Hf2TiSnZn2N2 (Amm2)

Hf2TiSnZn2N2 was modelled from HfTiZnN (Cmcm; itself a constructed crystal) by replacing 50% of the Ti by Sn in an ordered pattern.

r2SCAN: meta-GGA DFT (our DFT code), gave the structure
HSE06: hybrid DFT (our DFT code), relaxed for itself
PBEsol: plane-wave DFT (our DFT code), relaxed for itself
PET-OMAD-S: machine-learned potential, relaxed for itself

Computing times, on virtual CPUs of a shared AMD EPYC server
Method | k-points | One run
r2SCAN (our DFT code) | 12×9×12 | 4.1 min on 1 CPU
PBEsol (our DFT code) | 12×9×12 | 3 min on 1 CPU
r2SCAN+rVV10 (VASP) | 12×9×12 | not given
HSE06 (our DFT code) | 10×7×10 | 87 s on 12 CPUs
PET-OMAD-S | n/a | under 1 s on 1 CPU
PBEsol+DMFT (w2dynamics) | 12×8×12 | not given
One run is the wall time to compute the 8-atom cell from scratch, at fixed geometry with those k-points, plus any analysis of its bands, orbitals and charges, which differs between methods. DMFT's k-points and times are for primitive cells, which can have fewer atoms, and one run covers its bands and all the iterations of its loop.

A machine-learned potential finds that this structure, once disturbed, distorts and gains at least 125 meV per atom. HSE06 tends to make a metal's bands too wide and its moments too large, so a GGA is often nearer to measurement. The density of states is a broadened average over interpolated bands, and can be 20% or more from the value at the Fermi level itself.

The crystal is orthorhombic, Amm2 (No. 38), with a = 4.291 Å, b = 3.196 Å, c = 17.451 Å. Its sites are N 2a (0, 0, 0.3154), 2b (1/2, 0, 0.7114); Sn 2a (0, 0, 0.6848); Ti 2b (1/2, 0, 0.2931); Zn 2a (0, 0, 0.5320), 2b (1/2, 0, 0.4618); Hf 2a (0, 0, 0.8935), 2b (1/2, 0, 0.1079).

Method | Formation energy (eV/atom) | Volume per atom (Å³) | Bulk modulus (GPa) | Density of states within 0.4 eV of E_F (states/eV per atom)
r2SCAN | −0.481 | 14.96 | n/a | 0.50
HSE06 | −0.396 | 15.01 | n/a | 0.42
PBEsol | −0.504 | 14.63 | n/a | 0.55
PET-OMAD-S | −0.525 | 14.47 | 110 | n/a

It has no band gap in r2SCAN, and the states at the Fermi level are mainly Hf d and Ti d. It has none in HSE06 either. Dynamical mean-field theory (PBEsol+DMFT in w2dynamics; U = 4.6 eV and J = 0.57 eV on Ti d; a static U of 6 eV on N p) describes the paramagnet at 600 K. Such results depend on U and J, and some true Mott insulators stay metals. The paramagnet is a Fermi liquid. It has a mass enhancement of 1.1 and no large unscreened d moment.

At 0 K, r2SCAN finds a vibration that is very soft or unstable.